Relaxed structures: F-43m ZnS(100) on Cmc21 Bi2GeO5(110)

6 cells of ZnS(100) on 2 of Bi2GeO5(110), with [010] along [001]; the film is strained by +3.0% and −0.3% in the plane and −1.6% along its normal. The learned potential PET-MAD placed the film on the substrate, for up to three pairs of terminations. DFT then relaxed up to 6 Å on each side of the interface, with the rest of the substrate held and the rest of the film rigid, and the same atoms of each slab alone.

The interface (32 Bi, 16 Ge, 80 O, 42 S and 42 Zn atoms), relaxed in r2SCAN+rVV10:
212
Lattice="5.356 0 0 0 16.603 0 0 0 51.84" pbc="T T F"
Bi 4.975 4.072 6.734
Bi 4.975 12.374 6.734
O 3.476 5.552 7.109
O 3.476 13.853 7.109
O 3.787 2.497 7.318
O 3.787 10.798 7.318
O 0.701 3.326 8.345
O 0.701 11.627 8.345
Ge 2.99 6.582 8.422
O 3.189 8.277 8.416
Ge 2.99 14.884 8.422
O 3.189 16.578 8.416
Bi 5.094 1.25 8.539
Bi 5.094 9.552 8.539
O 1.252 6.256 8.727
O 1.252 14.557 8.727
Bi 2.475 3.513 9.811
O 3.907 5.916 9.82
Bi 2.475 11.814 9.811
O 3.907 14.217 9.82
Ge 0.277 6.038 10.219
Ge 0.277 14.339 10.219
O 4.147 1.88 10.336
O 4.147 10.181 10.336
O 1.452 1.786 10.534
O 1.452 10.088 10.534
O 0.794 4.546 10.912
O 0.794 12.848 10.912
O 0.457 7.396 11.269
O 0.457 15.698 11.269
Bi 2.665 0.076 11.402
Bi 2.665 8.377 11.402
Bi 5.35 2.529 12.08
O 3.13 3.69 12.114
Bi 5.35 10.83 12.08
O 3.13 11.991 12.114
O 4.139 0.833 12.973
O 4.139 9.135 12.973
O 1.461 0.799 13.071
O 3.13 6.559 13.118
O 1.461 9.1 13.071
O 3.13 14.861 13.118
Ge 2.844 4.867 13.352
Ge 2.844 13.168 13.352
Bi 0.017 7.514 13.76
Bi 0.017 15.815 13.76
O 1.132 4.69 13.857
O 1.132 12.992 13.857
O 3.81 4.366 14.785
O 3.81 12.667 14.785
Bi 2.695 1.542 14.882
Bi 2.695 9.843 14.882
Ge 0.166 4.189 15.29
Ge 0.166 12.49 15.29
O 0.452 2.497 15.523
O 0.452 10.798 15.523
O 4.139 8.257 15.57
O 4.139 16.558 15.57
O 1.461 8.222 15.669
O 1.461 16.524 15.669
O 0.452 5.366 16.527
O 0.452 13.668 16.527
Bi 2.695 6.513 16.621
Bi 2.695 14.814 16.621
Bi 0.017 0.732 17.196
Bi 0.017 9.034 17.196
O 3.13 1.878 17.29
O 3.13 10.18 17.29
O 4.139 7.324 18.149
O 4.139 15.625 18.149
O 1.461 7.289 18.247
O 1.461 15.591 18.247
O 3.13 4.748 18.294
O 3.13 13.049 18.294
Ge 2.844 3.056 18.527
Ge 2.844 11.357 18.527
Bi 0.017 5.703 18.936
Bi 0.017 14.004 18.936
O 1.132 2.879 19.033
O 1.132 11.181 19.033
O 3.81 2.554 19.961
O 3.81 10.856 19.961
Bi 2.695 8.032 20.058
Bi 2.695 16.334 20.058
Ge 0.166 2.378 20.466
Ge 0.166 10.679 20.466
O 0.452 0.685 20.699
O 4.139 6.446 20.746
O 0.452 8.987 20.699
O 4.139 14.747 20.746
O 1.461 6.411 20.845
O 1.461 14.713 20.845
O 0.472 3.537 21.714
O 0.465 11.866 21.697
Bi 2.691 13.003 21.767
Bi 2.734 4.731 21.865
Bi 0.011 15.539 22.327
O 3.072 0.1 22.362
Bi 0.007 7.228 22.384
O 3.209 8.325 22.43
O 3.338 11.182 23.218
O 4.176 13.807 23.248
O 4.162 5.534 23.424
O 3.033 2.94 23.549
O 1.533 5.504 23.52
O 1.524 13.712 23.525
Ge 2.686 1.255 23.588
Ge 2.937 9.541 23.631
O 0.956 1.055 24.021
O 1.195 9.462 23.962
Bi 5.26 12.106 24.061
Bi 0.089 3.925 24.231
O 3.587 0.58 24.972
O 3.926 9.156 25.056
Bi 2.736 14.518 25.145
Bi 2.619 6.148 25.356
Ge 0.312 8.902 25.437
Ge 5.321 0.628 25.455
O 0.561 7.214 25.627
O 3.959 12.853 25.671
O 0.294 15.591 25.849
O 1.516 4.451 26.047
O 4.168 4.527 26.142
O 5.264 2.022 26.466
O 0.771 10.1 26.594
Bi 3.126 2.746 26.805
O 1.659 13.486 26.829
Zn 0.197 4.815 27.546
Bi 3.053 12.043 27.505
Zn 0.549 14.91 27.702
Zn 0.188 9.818 28.37
S 1.479 0.171 28.774
S 1.494 6.009 28.921
S 3.927 8.487 28.983
S 4.139 14.01 28.971
S 4.223 3.297 29.061
S 1.359 11.354 29.483
Zn 0.136 1.534 30.145
Zn 2.625 4.548 30.31
Zn 0.009 7.15 30.282
Zn 2.71 15.55 30.26
Zn 2.82 9.8 30.524
Zn 5.328 12.813 30.593
S 4.094 0.279 31.58
S 1.38 2.998 31.568
S 4.063 5.792 31.676
S 1.349 8.493 31.721
S 1.432 14.188 31.702
S 4.048 11.325 31.789
Zn 2.732 1.662 32.942
Zn 0.064 4.387 32.954
Zn 2.745 7.155 33.008
Zn 0.082 9.922 33.025
Zn 2.694 12.739 33.03
Zn 0.024 15.531 32.995
S 1.389 0.264 34.312
S 4.067 3.032 34.312
S 1.389 5.799 34.312
S 4.067 8.566 34.312
S 1.389 11.333 34.312
S 4.067 14.1 34.312
Zn 0.05 1.648 35.633
Zn 2.728 4.415 35.633
Zn 0.05 7.182 35.633
Zn 2.728 9.95 35.633
Zn 0.05 12.717 35.633
Zn 2.728 15.484 35.633
S 4.067 0.264 36.954
S 1.389 3.032 36.954
S 4.067 5.799 36.954
S 1.389 8.566 36.954
S 4.067 11.333 36.954
S 1.389 14.1 36.954
Zn 2.728 1.648 38.275
Zn 0.05 4.415 38.275
Zn 2.728 7.182 38.275
Zn 0.05 9.95 38.275
Zn 2.728 12.717 38.275
Zn 0.05 15.484 38.275
S 1.389 0.264 39.595
S 4.067 3.032 39.595
S 1.389 5.799 39.595
S 4.067 8.566 39.595
S 1.389 11.333 39.595
S 4.067 14.1 39.595
Zn 0.048 1.646 40.894
Zn 2.726 4.414 40.917
Zn 0.048 7.18 40.894
Zn 2.726 9.949 40.917
Zn 0.048 12.714 40.894
Zn 2.726 15.483 40.917
S 4.079 0.273 42.234
S 1.372 3.021 42.233
S 4.079 5.808 42.234
S 1.372 8.556 42.233
S 4.079 11.342 42.234
S 1.372 14.09 42.233
Zn 2.722 1.645 43.554
Zn 0.045 4.413 43.575
Zn 2.722 7.179 43.554
Zn 0.045 9.947 43.575
Zn 2.722 12.714 43.554
Zn 0.045 15.481 43.575
S 1.525 0.133 44.929
S 3.925 3.155 44.927
S 1.525 5.667 44.929
S 3.925 8.689 44.927
S 1.525 11.202 44.929
S 3.925 14.223 44.927
Zn 0.05 1.646 45.111
Zn 0.05 7.18 45.111
Zn 0.05 12.714 45.111

The strained slab of F-43m ZnS(100) alone (42 S and 42 Zn atoms), relaxed in r2SCAN+rVV10:
84
Lattice="5.356 0 0 0 16.603 0 0 0 30.24" pbc="T T F"
Zn 0.047 4.414 6.96
Zn 0.046 9.948 6.96
Zn 0.047 15.482 6.96
S 1.524 0.391 7.142
S 3.923 2.904 7.146
S 1.525 5.926 7.142
S 3.922 8.437 7.145
S 1.524 11.46 7.142
S 3.923 13.972 7.145
Zn 0.043 1.645 8.496
Zn 2.72 4.413 8.517
Zn 0.043 7.179 8.496
Zn 2.72 9.947 8.517
Zn 0.043 12.714 8.495
Zn 2.72 15.482 8.517
S 4.076 0.252 9.844
S 1.371 3.034 9.845
S 4.076 5.787 9.844
S 1.372 8.568 9.844
S 4.077 11.321 9.844
S 1.371 14.103 9.845
Zn 2.725 1.644 11.153
Zn 0.047 4.411 11.174
Zn 2.725 7.178 11.153
Zn 0.047 9.946 11.174
Zn 2.725 12.712 11.152
Zn 0.047 15.48 11.174
S 1.387 0.259 12.481
S 4.066 3.027 12.481
S 1.387 5.794 12.481
S 4.066 8.561 12.481
S 1.387 11.328 12.481
S 4.066 14.095 12.481
Zn 0.049 1.643 13.802
Zn 2.727 4.41 13.802
Zn 0.049 7.177 13.802
Zn 2.727 9.944 13.802
Zn 0.049 12.711 13.802
Zn 2.727 15.479 13.802
S 4.066 0.259 15.123
S 1.387 3.027 15.123
S 4.066 5.794 15.123
S 1.387 8.561 15.123
S 4.066 11.328 15.123
S 1.387 14.095 15.123
Zn 2.727 1.643 16.444
Zn 0.049 4.41 16.444
Zn 2.727 7.177 16.444
Zn 0.049 9.944 16.444
Zn 2.727 12.711 16.444
Zn 0.049 15.479 16.444
S 1.387 0.259 17.764
S 4.066 3.027 17.764
S 1.387 5.794 17.764
S 4.066 8.561 17.764
S 1.387 11.328 17.764
S 4.066 14.095 17.764
Zn 0.046 1.641 19.063
Zn 2.725 4.409 19.086
Zn 0.046 7.175 19.063
Zn 2.725 9.943 19.086
Zn 0.046 12.709 19.063
Zn 2.725 15.478 19.086
S 4.077 0.268 20.403
S 1.37 3.016 20.402
S 4.077 5.802 20.403
S 1.37 8.551 20.402
S 4.077 11.337 20.403
S 1.37 14.085 20.402
Zn 2.72 1.64 21.723
Zn 0.043 4.407 21.744
Zn 2.72 7.174 21.723
Zn 0.043 9.942 21.744
Zn 2.72 12.709 21.723
Zn 0.043 15.476 21.744
S 1.524 0.128 23.098
S 3.923 3.15 23.096
S 1.524 5.662 23.098
S 3.923 8.684 23.096
S 1.524 11.197 23.098
S 3.923 14.218 23.096
Zn 0.048 1.641 23.28
Zn 0.048 7.175 23.28
Zn 0.048 12.709 23.28

The interface (32 Bi, 16 Ge, 80 O, 42 S and 42 Zn atoms), relaxed in r2SCAN+rVV10:
212
Lattice="5.356 0 0 0 16.603 0 0 0 53.76" pbc="T T F"
Bi 4.975 4.072 6.846
Bi 4.975 12.374 6.846
O 3.476 5.552 7.22
O 3.476 13.853 7.22
O 3.787 2.497 7.429
O 3.787 10.798 7.429
O 0.701 3.326 8.457
Ge 2.99 6.582 8.533
O 3.189 8.277 8.527
O 0.701 11.627 8.457
Ge 2.99 14.884 8.533
O 3.189 16.578 8.527
Bi 5.094 1.25 8.65
Bi 5.094 9.552 8.65
O 1.252 6.256 8.838
O 1.252 14.557 8.838
Bi 2.475 3.513 9.922
O 3.907 5.916 9.932
Bi 2.475 11.814 9.922
O 3.907 14.217 9.932
Ge 0.277 6.038 10.33
Ge 0.277 14.339 10.33
O 4.147 1.88 10.448
O 4.147 10.181 10.448
O 1.452 1.786 10.646
O 1.452 10.088 10.646
O 0.794 4.546 11.023
O 0.794 12.848 11.023
O 0.457 7.396 11.38
O 0.457 15.698 11.38
Bi 2.665 0.076 11.514
Bi 2.665 8.377 11.514
Bi 5.35 2.529 12.192
O 3.13 3.69 12.226
Bi 5.35 10.83 12.192
O 3.13 11.991 12.226
O 4.139 0.833 13.084
O 4.139 9.135 13.084
O 1.461 0.799 13.183
O 3.13 6.559 13.23
O 1.461 9.1 13.183
O 3.13 14.861 13.23
Ge 2.844 4.867 13.463
Ge 2.844 13.168 13.463
Bi 0.017 7.514 13.871
Bi 0.017 15.815 13.871
O 1.132 4.69 13.968
O 1.132 12.992 13.968
O 3.81 4.366 14.896
O 3.81 12.667 14.896
Bi 2.695 1.542 14.993
Bi 2.695 9.843 14.993
Ge 0.166 4.189 15.402
Ge 0.166 12.49 15.402
O 0.452 2.497 15.635
O 0.452 10.798 15.635
O 4.139 8.257 15.682
O 4.139 16.558 15.682
O 1.461 8.222 15.78
O 1.461 16.524 15.78
O 0.452 5.366 16.639
O 0.452 13.668 16.639
Bi 2.695 6.513 16.733
Bi 2.695 14.814 16.733
Bi 0.017 0.732 17.308
Bi 0.017 9.034 17.308
O 3.13 1.878 17.402
O 3.13 10.18 17.402
O 4.139 7.324 18.26
O 4.139 15.625 18.26
O 3.13 4.748 18.406
O 1.461 7.289 18.359
O 3.13 13.049 18.406
O 1.461 15.591 18.359
Ge 2.844 3.056 18.639
Ge 2.844 11.357 18.639
Bi 0.017 5.703 19.047
Bi 0.017 14.004 19.047
O 1.132 2.879 19.144
O 1.132 11.181 19.144
O 3.81 2.554 20.072
O 3.81 10.856 20.072
Bi 2.695 8.032 20.169
Bi 2.695 16.334 20.169
Ge 0.166 2.378 20.578
Ge 0.166 10.679 20.578
O 0.452 0.685 20.811
O 0.452 8.987 20.811
O 4.139 6.446 20.858
O 4.139 14.747 20.858
O 1.461 6.411 20.956
O 1.461 14.713 20.956
O 0.527 3.584 21.762
Bi 2.718 4.704 21.765
O 0.483 11.861 21.806
Bi 2.697 13.079 21.858
Bi 0.034 7.117 22.608
Bi 0.033 15.485 22.561
O 3.129 16.425 22.684
O 3.554 2.674 22.904
O 3.542 10.825 23.139
O 2.996 8.006 23.151
O 4.225 13.752 23.328
O 4.156 5.425 23.36
O 1.488 5.361 23.468
O 1.543 13.739 23.593
Ge 3.006 1.232 23.684
O 1.304 1.382 24.15
Bi 5.218 3.695 24.076
Ge 3.038 9.453 24.079
Bi 5.195 12.029 24.066
O 1.484 9.773 24.946
O 4.032 1.102 25.147
Bi 2.496 5.997 25.227
O 0.443 7.147 25.193
O 3.38 3.899 25.413
O 3.477 12.395 25.444
Bi 2.554 14.5 25.372
O 0.554 15.601 25.423
Ge 0.371 0.697 25.56
O 4.108 9.43 25.55
Ge 0.339 8.7 25.901
O 1.123 4.705 26.428
O 1.474 13.37 26.831
O 0.934 1.691 26.867
Bi 2.324 11.482 26.885
Bi 2.405 3.267 27.115
O 0.735 8.864 27.588
S 3.873 16.373 28.022
S 4.041 5.845 28.058
S 4.478 11.793 28.422
Zn 5.112 9.69 28.96
Zn 3.062 1.145 29.514
Zn 5.066 4.681 29.591
Zn 2.912 6.845 29.637
Zn 5.184 15.601 29.572
Zn 3.115 12.373 30.061
S 4.076 2.902 30.731
S 4.071 8.517 30.733
S 1.398 0.174 30.831
S 1.39 11.17 30.816
S 1.355 5.683 30.861
S 4.182 14.101 31.055
Zn 0.086 1.589 32.14
Zn 2.745 4.279 32.145
Zn 0.044 7.16 32.14
Zn 2.75 9.867 32.143
Zn 0.18 12.574 32.209
Zn 2.72 15.441 32.238
S 4.082 5.708 33.448
S 4.108 0.225 33.498
S 1.412 2.943 33.481
S 1.417 8.475 33.476
S 4.1 11.234 33.495
S 1.433 14.021 33.529
Zn 2.759 1.566 34.809
Zn 0.081 4.334 34.809
Zn 2.759 7.101 34.809
Zn 0.081 9.868 34.809
Zn 2.759 12.635 34.809
Zn 0.081 15.402 34.809
S 1.419 0.183 36.129
S 4.098 2.95 36.129
S 1.419 5.717 36.129
S 4.098 8.484 36.129
S 1.419 11.251 36.129
S 4.098 14.018 36.129
Zn 0.081 1.566 37.45
Zn 2.759 4.334 37.45
Zn 0.081 7.101 37.45
Zn 2.759 9.868 37.45
Zn 0.081 12.635 37.45
Zn 2.759 15.402 37.45
S 4.098 0.183 38.771
S 1.419 2.95 38.771
S 4.098 5.717 38.771
S 1.419 8.484 38.771
S 4.098 11.251 38.771
S 1.419 14.018 38.771
Zn 2.759 1.566 40.092
Zn 0.081 4.334 40.092
Zn 2.759 7.101 40.092
Zn 0.081 9.868 40.092
Zn 2.759 12.635 40.092
Zn 0.081 15.402 40.092
S 1.419 0.183 41.395
S 4.096 2.951 41.425
S 1.419 5.717 41.395
S 4.096 8.485 41.425
S 1.419 11.252 41.395
S 4.096 14.02 41.425
Zn 0.093 1.544 42.728
Zn 2.738 4.354 42.73
Zn 0.093 7.078 42.728
Zn 2.738 9.889 42.73
Zn 0.093 12.613 42.728
Zn 2.738 15.423 42.73
S 1.416 2.947 44.049
S 1.416 8.482 44.049
S 1.416 14.016 44.049
S 4.097 0.18 44.075
S 4.097 5.715 44.075
S 4.097 11.249 44.075
Zn 3.084 1.889 45.294
Zn 5.106 3.999 45.296
Zn 3.084 7.423 45.294
Zn 5.106 9.534 45.296
Zn 3.084 12.957 45.294
Zn 5.106 15.068 45.296
S 4.087 2.951 46.894
S 4.087 8.485 46.894
S 4.087 14.02 46.894

The strained slab of F-43m ZnS(100) alone (42 S and 42 Zn atoms), relaxed in r2SCAN+rVV10:
84
Lattice="5.356 0 0 0 16.603 0 0 0 32" pbc="T T F"
S 4.078 0.169 6.539
S 4.078 5.704 6.539
S 4.077 11.238 6.539
Zn 5.089 4.662 8.15
Zn 5.089 10.196 8.15
Zn 5.09 15.73 8.149
Zn 3.078 1.222 8.151
Zn 3.079 6.756 8.151
Zn 3.078 12.29 8.15
S 1.405 0.173 9.403
S 4.085 2.94 9.374
S 1.405 5.707 9.403
S 4.085 8.474 9.375
S 1.405 11.242 9.403
S 4.084 14.008 9.374
Zn 0.082 1.578 10.722
Zn 2.729 4.301 10.721
Zn 0.082 7.112 10.722
Zn 2.729 9.835 10.721
Zn 0.081 12.647 10.722
Zn 2.729 15.369 10.721
S 4.085 0.17 12.029
S 4.085 5.705 12.029
S 4.085 11.239 12.029
S 1.407 2.938 12.052
S 1.407 8.472 12.052
S 1.407 14.007 12.052
Zn 2.747 1.554 13.358
Zn 0.069 4.321 13.358
Zn 2.747 7.089 13.358
Zn 0.069 9.856 13.358
Zn 2.747 12.623 13.358
Zn 0.069 15.39 13.358
S 1.408 0.171 14.679
S 4.086 2.938 14.679
S 1.408 5.705 14.679
S 4.086 8.472 14.679
S 1.408 11.239 14.679
S 4.086 14.006 14.679
Zn 0.069 1.554 16
Zn 2.747 4.321 16
Zn 0.069 7.089 16
Zn 2.747 9.856 16
Zn 0.069 12.623 16
Zn 2.747 15.39 16
S 4.086 0.171 17.321
S 1.408 2.938 17.321
S 4.086 5.705 17.321
S 1.408 8.472 17.321
S 4.086 11.239 17.321
S 1.408 14.006 17.321
Zn 2.747 1.554 18.642
Zn 0.069 4.321 18.642
Zn 2.747 7.089 18.642
Zn 0.069 9.856 18.642
Zn 2.747 12.623 18.642
Zn 0.069 15.39 18.642
S 1.407 0.171 19.944
S 1.407 5.705 19.944
S 1.407 11.239 19.944
S 4.085 2.939 19.975
S 4.085 8.473 19.975
S 4.085 14.008 19.975
Zn 0.081 1.532 21.278
Zn 2.726 4.342 21.28
Zn 0.081 7.066 21.278
Zn 2.726 9.877 21.28
Zn 0.081 12.601 21.278
Zn 2.726 15.411 21.28
S 4.085 0.168 22.624
S 1.404 2.935 22.599
S 4.085 5.703 22.624
S 1.404 8.469 22.599
S 4.085 11.237 22.624
S 1.404 14.004 22.599
Zn 3.072 1.877 23.843
Zn 5.095 3.987 23.846
Zn 3.072 7.411 23.843
Zn 5.095 9.522 23.846
Zn 3.072 12.945 23.843
Zn 5.095 15.056 23.846
S 4.075 2.939 25.444
S 4.075 8.473 25.444
S 4.075 14.008 25.444
